Relaxed surfaces of AlTe (I4/mmm)

Miller indices refer to the conventional cell with roughly a = 4.1 Å, c = 11.3 Å. A slab's termination, or an adsorbate's site, needn't be the most stable one. Unless it was free, the lattice is the bulk crystal's, which may come from another functional.

A (103) slab (12 Al and 12 Te atoms), relaxed in r2SCAN+rVV10 with the first 10 atoms held:
24
Lattice="4.167 0 0 -2.0835 8.4715 0 0 0 30.275" pbc="T T F"
Al 0 5.537 11.894
Al 0 0.677 12.755
Te 2.084 4.239 13.562
Te 0 7.373 13.9
Al 0 2.463 14.707
Al 2.084 6.074 15.568
Te 2.084 1.165 16.375
Te 0 4.298 16.713
Al 2.084 7.86 17.52
Al 2.084 3 18.381
Te 0 2.214 7.611
Te 2.084 5.288 7.924
Al 2.084 0.85 8.586
Al 0 6.801 8.713
Al 0 3.708 9.914
Te 2.084 7.288 10.824
Te 2.084 2.037 10.995
Te 0 6.5 19.28
Te 0 1.249 19.451
Al 2.084 4.829 20.361
Al 2.084 1.737 21.562
Al 0 7.687 21.689
Te 0 3.249 22.351
Te 2.084 6.323 22.664

A (211) slab (14 Al and 14 Te atoms), relaxed in r2SCAN+rVV10 with the first 10 atoms held:
28
Lattice="6.4326 0 0 2.3836 8.392 0 0 0 26.5957" pbc="T T F"
Al 7.641 5.756 11.246
Al 3.559 6.89 11.671
Te 5.976 8.056 12.109
Te 6.573 1.102 12.648
Al 2.558 2.269 13.085
Al 4.909 3.403 13.511
Te 7.326 4.569 13.948
Te 3.874 6.007 14.487
Al 6.291 7.174 14.924
Al 8.642 8.308 15.35
Te 6.699 3.062 6.903
Al 2.396 4.514 7.947
Al 5.07 4.895 8.093
Te 7.183 6.611 8.21
Te 3.937 8.002 8.912
Al 6.389 1.725 9.251
Al 3.906 0.769 9.625
Te 2.128 3.093 10.279
Te 5.179 4.626 10.84
Te 2.287 1.046 15.756
Te 5.338 2.578 16.317
Al 3.561 4.903 16.971
Al 7.51 3.946 17.345
Te 5.913 6.061 17.684
Te 2.667 7.453 18.385
Al 2.396 0.776 18.503
Al 5.07 1.158 18.648
Te 0.767 2.61 19.693

A (110) slab (10 Al and 10 Te atoms), relaxed in r2SCAN+rVV10:
20
Lattice="5.8931 0 0 -2.9465 5.7181 0 0 0 26.0461" pbc="T T F"
Te 2.947 1.706 7.032
Te 0 4.012 7.032
Al 0 1.333 7.363
Al 2.947 4.385 7.363
Al 2.947 1.323 9.881
Al 0 4.395 9.881
Te 0 1.69 10.095
Te 2.947 4.028 10.095
Al 0 1.328 13.023
Te 2.947 1.669 13.023
Te 0 4.049 13.023
Al 2.947 4.39 13.023
Te 0 1.69 15.951
Te 2.947 4.028 15.951
Al 2.947 1.323 16.165
Al 0 4.395 16.165
Al 0 1.333 18.683
Al 2.947 4.385 18.683
Te 2.947 1.706 19.014
Te 0 4.012 19.014
